Relaxed surfaces of MnLu17Al6O36 (P1)

Miller indices refer to the conventional cell with roughly a = 9.1 Å, b = 9.1 Å, c = 10.4 Å, alpha = 90.0°, beta = 90.0°, gamma = 120.0°. A slab's termination, or an adsorbate's site, needn't be the most stable one. Unless it was free, the lattice is the bulk crystal's, which may come from another functional.

A (100) slab (12 Al, 34 Lu, 2 Mn and 72 O atoms, net moment 8 μB), relaxed in r2SCAN with the first 58 atoms held:
120
Lattice="9.0352 0 0 -0.0571 10.4354 0 0 0 31.3887" pbc="T T F"
Al 0.029 1.708 11.992
Al 0.001 6.917 12.011
O 1.721 0.71 12.179
O 1.502 5.754 12.228
Lu 2.216 9.061 12.291
Lu 3.664 5.576 12.552
Lu 5.957 1.293 12.828
O 3.82 7.65 13.04
O 4.008 2.348 13.158
O 5.508 9.658 13.242
O 8.059 0.651 13.291
O 8.029 5.776 13.346
O 0.571 8.085 13.39
O 0.681 2.703 13.512
O 5.538 4.717 13.509
Lu 7.608 8.996 13.743
Lu 0.785 4.785 14.135
Lu 2.34 1.336 14.257
O 3.018 4.59 14.41
O 2.853 9.687 14.372
Al 4.576 3.448 14.608
Al 4.507 8.636 14.575
O 6.072 2.27 14.803
O 6.127 7.605 14.751
Mn 6.606 5.553 14.91
Lu 8.248 2.049 15.098
Lu 1.402 8.264 15.413
O 8.53 4.029 15.735
O 3.635 2.312 15.81
O 8.454 9.208 15.753
O 1.06 6.182 15.887
O 3.5 7.636 15.923
O 1.009 1.089 15.976
O 5.199 4.679 15.957
O 5.177 9.644 16.119
Lu 3.136 5.563 16.369
Lu 5.406 1.283 16.672
O 7.366 6.098 16.729
Lu 6.797 8.199 16.796
O 7.566 1.084 16.977
Al 0.04 5.12 17.162
Al -0.007 10.362 17.183
O 1.723 4.156 17.444
O 1.526 9.217 17.399
Lu 2.277 2.08 17.521
Lu 3.695 9.022 17.697
Lu 5.972 4.784 18.005
O 3.922 0.672 18.243
O 5.578 2.711 18.427
O 3.977 5.701 18.414
O 8.093 9.173 18.359
O 8.037 4.19 18.535
O 0.617 1.096 18.604
O 5.486 8.014 18.553
O 0.639 6.158 18.734
Lu 7.694 2.09 18.934
Lu 0.835 8.228 19.262
Lu 2.328 4.787 19.516
Lu 5.759 8.108 7.788
O 3.956 9.236 7.982
O 8.163 2.333 8.12
O 5.398 6.149 8.194
O 7.759 7.566 8.238
O 0.343 4.42 8.279
O 0.768 9.702 8.509
Lu 7.567 5.477 8.616
Lu 0.882 1.341 8.884
Lu 2.291 8.257 8.978
O 3.069 1.16 9.19
O 2.887 6.192 9.211
Al 4.296 10.331 9.438
O 6 9.338 9.54
Al 4.524 5.383 9.588
O 6.114 4.176 9.692
Lu 6.866 2.153 9.775
Lu 8.255 9.018 9.82
Lu 1.401 4.851 10.131
O 8.45 0.716 10.46
O 8.421 5.744 10.606
O 3.524 9.151 10.58
O 5.167 1.111 10.684
O 1.068 2.751 10.674
O 3.538 4.226 10.711
O 0.95 8.018 10.763
Lu 3.144 2.148 11.099
O 5.21 6.235 11.063
Lu 5.363 8.312 11.49
O 7.397 2.734 11.8
Lu 6.83 4.823 11.76
O 7.51 8.069 11.758
O 2.85 2.686 19.61
O 3.01 8.088 19.582
Al 4.535 1.695 19.803
Al 4.564 6.915 19.8
O 6.104 5.751 20.018
O 6.173 0.662 20.089
Lu 6.724 9.004 20.206
Lu 8.221 5.547 20.345
Lu 1.447 1.281 20.662
O 8.399 7.611 20.833
O 1.136 9.637 20.925
O 8.454 2.218 20.983
O 3.641 5.824 20.966
O 3.517 0.67 21.188
O 5.116 2.816 21.235
O 5.09 8.095 21.196
O 1.019 4.757 21.296
Lu 3.201 8.973 21.548
Lu 5.416 4.777 21.902
Al 0.109 3.454 22.101
Al 0.129 8.682 22.057
Lu 6.715 1.207 22.152
O 7.761 9.762 22.209
O 7.611 4.383 22.256
O 1.407 2.369 22.635
Mn 2.418 5.82 22.611
O 1.593 7.789 22.657
Lu 3.661 2.33 22.868
O 3.78 4.442 23.238
O 5.277 1.314 23.591

A (1-10) slab (12 Al, 34 Lu, 2 Mn and 72 O atoms, net moment 8 μB), relaxed in r2SCAN with the first 59 atoms held:
120
Lattice="9.0211 0 0 -0.0632 10.4353 0 0 0 31.2728" pbc="T T F"
Al 8.986 1.762 11.849
Al 8.972 6.971 11.858
O 1.603 2.763 12.047
O 1.425 8.145 12.055
Lu 2.187 4.849 12.261
Lu 3.59 8.333 12.355
Lu 5.872 2.158 12.691
O 3.835 6.255 12.9
O 3.902 1.161 13.013
O 7.978 8.098 13.05
O 5.52 4.235 13.121
O 7.979 2.789 13.2
O 5.366 9.296 13.245
O 0.584 0.715 13.378
O 0.6 5.84 13.406
Lu 7.612 4.875 13.639
Lu 0.72 9.063 13.955
Lu 2.235 2.122 14.118
O 2.922 4.105 14.185
O 2.882 9.284 14.235
Al 4.425 5.201 14.428
Al 4.465 0.008 14.455
O 5.975 1.184 14.675
O 6.081 6.246 14.698
Lu 6.629 8.319 14.784
Lu 8.144 1.359 14.956
Mn 1.234 5.628 15.425
O 8.248 9.727 15.514
O 8.51 4.788 15.645
O 3.518 1.168 15.657
O 3.187 6.181 15.682
O 0.849 7.681 15.749
O 0.884 2.346 15.848
O 4.951 9.263 15.86
O 5.092 4.28 16.021
Lu 2.951 8.284 16.197
Lu 5.27 2.184 16.529
O 7.444 2.421 16.802
Lu 6.737 5.646 16.778
O 7.23 7.722 16.879
Al 8.979 3.527 17.036
Al 8.899 8.714 17.054
O 1.433 4.763 17.171
O 1.545 9.729 17.249
Lu 2.167 1.37 17.369
Lu 3.591 4.877 17.535
Lu 5.77 9.133 17.881
O 3.764 2.808 18.098
O 3.809 8.111 18.216
O 5.452 0.783 18.291
O 8.019 4.671 18.277
O 7.886 9.768 18.376
O 0.526 2.399 18.46
O 5.367 5.828 18.481
O 0.538 7.725 18.608
Lu 7.556 1.418 18.801
Lu 0.747 5.654 19.158
Lu 2.164 9.119 19.327
O 2.936 5.801 19.46
O 7.983 1.514 7.931
O 4.066 4.843 7.98
O 5.292 7.655 8.038
Mn 5.663 5.835 8.138
O 0.266 9.294 8.099
O 7.466 6.24 8.192
O 0.772 4.28 8.403
Lu 7.47 8.368 8.382
Lu 0.778 2.187 8.705
Lu 2.307 5.667 8.914
O 3.013 2.371 9.034
O 2.82 7.71 9.133
Al 4.302 3.582 9.357
Al 4.448 8.508 9.414
O 5.991 4.457 9.482
O 6.043 9.716 9.459
Lu 6.787 1.369 9.576
Lu 8.226 4.852 9.703
Lu 1.275 9.056 9.903
O 8.374 2.77 10.373
O 8.316 8.094 10.412
O 0.992 0.722 10.498
O 3.506 4.726 10.535
O 3.481 9.705 10.543
O 5.077 2.333 10.597
O 0.914 5.845 10.714
Lu 3.06 1.327 10.922
O 5.15 7.652 10.896
Lu 5.339 5.587 11.379
Lu 6.738 9.11 11.503
O 7.33 0.755 11.665
O 7.499 5.771 11.698
O 2.746 0.761 19.492
Al 4.419 1.778 19.629
Al 4.42 6.966 19.649
O 5.909 8.159 19.906
O 6.031 2.824 19.988
Lu 6.611 4.913 20.09
Lu 8.042 8.344 20.119
Lu 1.339 2.175 20.494
O 8.314 6.3 20.732
O 1.061 4.253 20.833
O 8.333 1.277 20.875
O 3.43 8.071 20.87
O 5.017 0.653 21.115
O 3.399 2.782 21.055
O 4.979 5.851 21.118
O 0.846 9.14 21.141
Lu 3.14 4.883 21.409
Lu 5.305 9.139 21.762
Al 0.039 5.202 21.949
Al 8.998 0.023 21.967
Lu 6.597 2.292 22.03
O 7.658 4.157 22.126
O 7.445 9.478 22.082
O 1.346 1.021 22.487
Lu 2.174 8.168 22.526
O 1.502 6.075 22.609
Lu 3.586 1.17 22.719
O 3.707 9.465 23.181
O 5.147 2.221 23.467

A (01-1) slab (12 Al, 34 Lu, 2 Mn and 72 O atoms, net moment 8 μB), relaxed in r2SCAN with the first 42 atoms held:
120
Lattice="8.9939 0 0 -4.4768 13.0038 0 0 0 27.8627" pbc="T T F"
O 3.061 2.776 12.175
O -1.522 7.283 12.179
O 2.97 11.647 12.175
Lu 0.875 2.572 12.294
Lu 5.318 6.914 12.271
Lu 0.792 11.35 12.276
O 3.529 5.571 12.388
O -0.942 9.998 12.409
O 8.087 1.319 12.455
Al 4.498 3.96 12.702
Al 0.007 8.347 12.688
Al 4.527 12.66 12.695
O 5.352 2.245 12.937
O 0.95 6.688 12.949
O -3.561 11.014 12.941
Mn 3.739 1.133 12.975
Lu -0.82 5.368 13.082
Lu 3.657 9.712 13.063
O 1.673 0.689 13.208
O 6.013 4.995 13.207
O 1.496 9.429 13.217
O 0.458 12.759 13.902
O 0.67 3.923 13.97
O 5.139 8.255 13.96
Lu 6.74 1.145 14.227
Lu 2.273 5.509 14.243
Lu -2.224 9.832 14.217
O 3.924 4.072 14.525
O -0.567 8.406 14.525
O 3.969 12.75 14.52
O 3.509 9.788 15.321
Lu 1.465 0.319 15.361
O 7.309 2.883 15.361
Lu 5.88 4.644 15.398
O -1.01 5.429 15.357
O 2.835 7.246 15.374
Lu 1.394 8.995 15.378
O -1.635 11.534 15.414
O 3.499 1.11 15.553
Al -0.004 3.822 15.822
Al 4.493 8.181 15.821
Al -0.018 12.529 15.848
O 0.814 4.168 7.831
O 5.231 8.525 7.831
Lu 2.272 5.581 8.036
Lu 6.809 1.546 8.055
Lu -2.318 9.919 8.066
O 8.387 0.298 8.23
O 4.033 4.484 8.266
O -0.538 8.887 8.281
O 3.548 1.332 8.993
O 2.686 7.515 9.017
O -1.742 11.884 9.018
Lu 1.357 0.656 9.095
O 7.321 3.183 9.053
Lu 5.9 5.027 9.179
Lu 1.364 9.284 9.163
O -1.01 5.711 9.306
O 3.424 10.082 9.276
Al 0.051 4.183 9.488
Al 4.416 8.467 9.453
Al -0.185 12.835 9.701
O 6.072 0.778 9.794
Lu 3.185 3.247 9.927
O 0.938 11.331 9.901
O 1.767 5.026 10.042
O 5.475 6.875 10.046
Lu -1.374 7.649 9.995
Lu 3.127 11.985 9.973
O 1.076 2.494 10.055
O -2.812 9.436 10.056
O 5.121 3.891 10.834
O -3.921 12.631 10.803
O 0.587 8.305 10.857
Lu 6.758 2.491 11.18
Lu 2.224 6.803 11.158
Lu -2.299 11.157 11.177
O -0.649 3.964 11.382
O 3.807 8.328 11.382
O -0.709 12.752 11.398
O 6.148 0.386 16.204
O 0.981 2.233 16.206
Lu -1.406 7.333 16.241
O -2.849 9.089 16.233
Lu 3.17 11.743 16.238
Lu 3.034 3.052 16.292
O 1.615 4.817 16.253
O 5.475 6.554 16.305
O 1.027 10.912 16.267
O 5.068 3.532 17.028
O 0.537 7.905 16.982
O -3.853 12.134 17.005
Lu 6.718 2.097 17.533
O -0.676 3.757 17.624
Lu 2.178 6.428 17.61
Lu -2.279 10.678 17.56
O 3.908 8.112 17.727
O -0.588 12.409 17.77
O -1.592 7.152 18.43
Lu 0.865 10.938 18.411
O 8.138 0.876 18.477
O 2.891 2.688 18.462
Lu 5.343 6.61 18.499
O 2.948 11.437 18.509
O 3.645 5.277 18.562
Lu 0.71 2.335 18.746
Al 0.046 8.064 18.729
Al 4.615 3.758 18.788
Mn 3.517 9.634 18.784
O -0.773 9.674 18.763
Al 4.612 12.383 18.753
O 1.762 9.096 19.075
O 5.143 10.525 19.062
Lu 3.528 0.879 19.22
O 5.281 2.087 19.222
O 0.773 6.519 19.231
O 1.513 0.26 19.443
O 6.011 4.784 19.391
Lu -0.816 5.011 19.383
O 0.182 3.513 20.272

A (-111) slab (12 Al, 34 Lu, 2 Mn and 72 O atoms, net moment 8 μB), relaxed in r2SCAN with the first 46 atoms held:
120
Lattice="9.0211 0 0 4.4061 13.0487 0 0 0 27.0445" pbc="T T F"
Lu 6.739 2.558 11.114
O 5.014 12.665 11.305
O 5.152 4.037 11.439
O 9.503 8.249 11.358
O 9.941 11.269 12.137
O 6.155 0.759 12.189
O 1.051 2.58 12.17
Lu 3.143 3.403 12.203
O 10.633 5.135 12.231
O 5.401 6.914 12.215
Lu 7.503 7.665 12.213
O 6.097 9.452 12.192
Lu 12.045 12.083 12.165
Al 8.977 4.137 12.639
Al 4.43 8.523 12.643
Al 8.923 12.887 12.63
Lu 1.403 0.659 13.068
O 3.51 1.469 13.098
O 7.474 3.113 13.101
O 7.739 5.672 13.058
O 2.76 7.623 13.096
Lu 10.322 9.353 13.055
O 12.438 10.158 13.072
O 7.266 11.95 13.068
Mn 5.786 5.075 13.183
O 8.454 0.052 13.921
O 4.041 4.533 13.862
O 8.361 8.734 13.934
Lu 6.787 1.483 14.233
Lu 6.716 10.206 14.222
Lu 2.268 5.899 14.256
O 9.644 4.352 14.467
O 5.09 8.659 14.48
O 9.542 12.961 14.481
O 5.985 5.427 15.1
O 1.506 1.064 15.24
O 10.446 9.763 15.219
Lu 8.143 5.735 15.323
Lu 3.59 10.093 15.347
Lu 3.675 1.374 15.361
O 5.436 2.698 15.485
O 9.919 7.063 15.513
O 5.366 11.396 15.484
Al 4.51 4.355 15.731
Al 8.972 8.704 15.763
Al 13.423 13.04 15.767
O 3.668 3.823 7.726
O 12.701 12.664 7.741
O 8.174 8.176 7.763
Lu 2.227 5.215 7.996
Lu 6.697 9.527 8.032
Lu 6.801 0.963 8.092
O 9.569 4.036 8.29
O 5.015 8.355 8.331
O 9.544 12.791 8.303
O 1.559 0.739 9.014
O 6.005 5.072 8.982
O 10.49 9.407 9.045
Lu 3.641 1.076 9.172
Lu 8.089 5.394 9.17
O 9.945 6.658 9.216
Lu 3.555 9.723 9.194
O 5.402 11.015 9.198
O 5.496 2.362 9.278
Al 4.565 3.983 9.274
Al 9.032 8.316 9.355
Al 4.518 12.694 9.352
O 3.469 5.626 9.715
O 7.966 10.004 9.714
O 8.05 1.336 9.791
Lu 9.765 11.297 9.828
Lu 9.858 2.604 9.864
Lu 5.271 6.891 9.897
O 3.028 2.935 10.146
O 7.418 7.252 10.13
O 11.929 11.637 10.067
O 8.375 4.086 10.837
O 8.257 12.787 10.826
O 3.761 8.423 10.852
Lu 11.164 6.849 10.987
Lu 6.643 11.207 10.975
Lu 9.763 2.925 16.024
Lu 5.272 7.29 16.058
Lu 9.731 11.608 16.1
O 8.034 1.563 16.162
O 2.952 3.318 16.214
O 3.528 5.914 16.174
O 7.97 10.266 16.165
O 11.921 11.986 16.323
O 7.439 7.617 16.351
O 8.24 4.32 16.899
O 3.777 8.667 16.931
O 8.253 13.039 16.974
Lu 6.67 2.703 17.443
Lu 11.145 7.084 17.437
Lu 6.612 11.466 17.459
O 5.099 4.307 17.703
O 9.582 8.62 17.746
O 4.983 12.98 17.764
Lu 2.974 3.831 18.227
O 9.972 2.899 18.337
O 10.071 11.281 18.333
Lu 7.539 8.15 18.363
Lu 11.926 12.406 18.38
O 6.011 0.932 18.543
O 10.53 5.366 18.52
O 5.426 7.242 18.53
O 6.047 9.71 18.524
Al 8.889 4.562 18.58
Al 4.417 8.893 18.631
Al 4.299 0.447 18.65
Mn 10.854 9.662 18.79
O 3.455 1.99 19.128
O 7.98 6.179 19.057
O 12.51 10.486 19.105
O 2.828 8.127 19.246
Lu 1.52 1.056 19.293
O 7.438 3.684 19.29
Lu 6.11 5.339 19.274
O 7.353 12.524 19.314

A (101) slab (12 Al, 34 Lu, 2 Mn and 72 O atoms, net moment 7 μB), relaxed in r2SCAN with the first 46 atoms held:
120
Lattice="9.0352 0 0 4.4333 13.0478 0 0 0 26.9246" pbc="T T F"
Al 4.483 3.682 11.217
Al 4.435 12.377 11.244
Al 9.009 8.044 11.255
O 3.548 2.026 11.451
O 8.068 6.415 11.54
Lu 5.326 0.729 11.61
Lu 9.84 5.074 11.618
O 12.462 10.665 11.633
O 7.504 0.382 11.713
O 2.964 4.733 11.743
Lu 5.219 9.399 11.674
O 7.451 9.078 11.778
O 8.355 3.646 12.513
O 3.928 7.837 12.507
O 8.253 12.351 12.507
Lu 2.216 0.882 12.749
Lu 6.71 5.208 12.774
Mn 11.039 9.552 12.754
O 5.004 12.491 13.048
O 5.051 3.771 13.055
O 9.633 8.226 13.072
O 5.508 0.792 13.868
O 1.664 2.62 13.904
Lu 3.092 4.372 13.914
O 10.011 5.173 13.878
Lu 7.569 8.688 13.931
O 5.494 9.473 13.914
O 10.56 11.293 13.852
Lu 12.041 13.01 13.875
O 6.157 6.918 13.953
Al 9.007 3.533 14.35
Al 4.473 7.86 14.302
Al 8.941 12.225 14.327
O 11.799 8.903 14.539
O 2.853 0.141 14.792
O 8.002 1.909 14.761
Lu 5.9 2.701 14.772
O 7.33 4.464 14.813
O 3.435 6.293 14.848
Lu 10.406 7.087 14.778
O 7.933 10.618 14.811
Lu 5.836 11.427 14.777
O 12.888 11.981 15.613
O 3.951 3.35 15.668
O 8.411 7.578 15.653
Lu 11.23 10.548 15.847
O 1.508 3.034 7.649
Lu 7.373 0.296 7.748
Lu 2.837 4.692 7.671
O 6.061 7.39 7.701
Lu 7.389 9.027 7.684
O 10.491 11.71 7.726
O 5.449 9.876 7.808
O 5.486 1.161 7.926
O 9.985 5.515 7.914
O 2.919 0.307 8.436
Al 9.084 3.897 8.37
O 3.49 6.579 8.45
Al 4.565 8.265 8.356
Al 9.008 12.56 8.393
O 7.438 4.683 8.488
O 8.019 2.193 8.556
Lu 10.472 7.462 8.633
O 11.947 9.05 8.567
O 7.952 10.889 8.622
Lu 5.98 3.1 8.678
Lu 5.912 11.748 8.683
O 3.891 3.63 9.192
O 8.424 8.012 9.276
O 12.868 12.289 9.28
Lu 2.305 2.059 9.501
Lu 6.821 6.452 9.554
Lu 11.287 10.759 9.65
O 9.723 3.642 10.047
O 5.181 8.013 10.039
O 9.635 12.336 10.076
O 6.031 2.629 10.689
O 10.524 6.979 10.665
O 5.93 11.296 10.708
O 0.957 0.913 10.825
O 5.456 5.253 10.82
Lu 8.23 2.257 10.907
Lu 3.683 6.605 10.872
O 9.968 9.644 10.995
Lu 8.139 10.938 10.953
Lu 2.313 1.885 16.018
Lu 6.735 6.246 15.98
O 5.065 7.809 16.142
O 9.619 12.123 16.105
O 9.685 3.423 16.165
O 10.498 6.548 16.841
O 6.028 2.277 16.882
O 5.978 10.98 16.857
Lu 8.194 1.903 17.073
Lu 8.127 10.585 17.086
O 5.45 5.019 17.227
Lu 3.616 6.302 17.169
O 9.945 9.314 17.155
O 0.986 0.676 17.264
Al 4.426 3.368 17.592
Al 8.88 7.65 17.608
Al 4.308 11.987 17.616
O 12.455 10.347 17.666
Lu 5.395 0.348 17.76
O 3.586 1.698 17.836
O 7.948 5.893 17.767
Lu 5.309 9.123 17.827
O 7.477 0.058 17.93
Lu 9.887 4.756 17.864
O 7.397 8.705 17.883
O 2.948 4.396 17.998
Mn 6.793 4.445 18.478
O 8.298 3.416 18.633
O 8.384 12.035 18.649
O 3.82 7.782 18.677
Lu 2.22 0.11 18.931
Lu 11.166 8.95 18.921
O 5.495 3.528 19.164
O 9.758 7.528 19.155
O 5.173 11.831 19.201
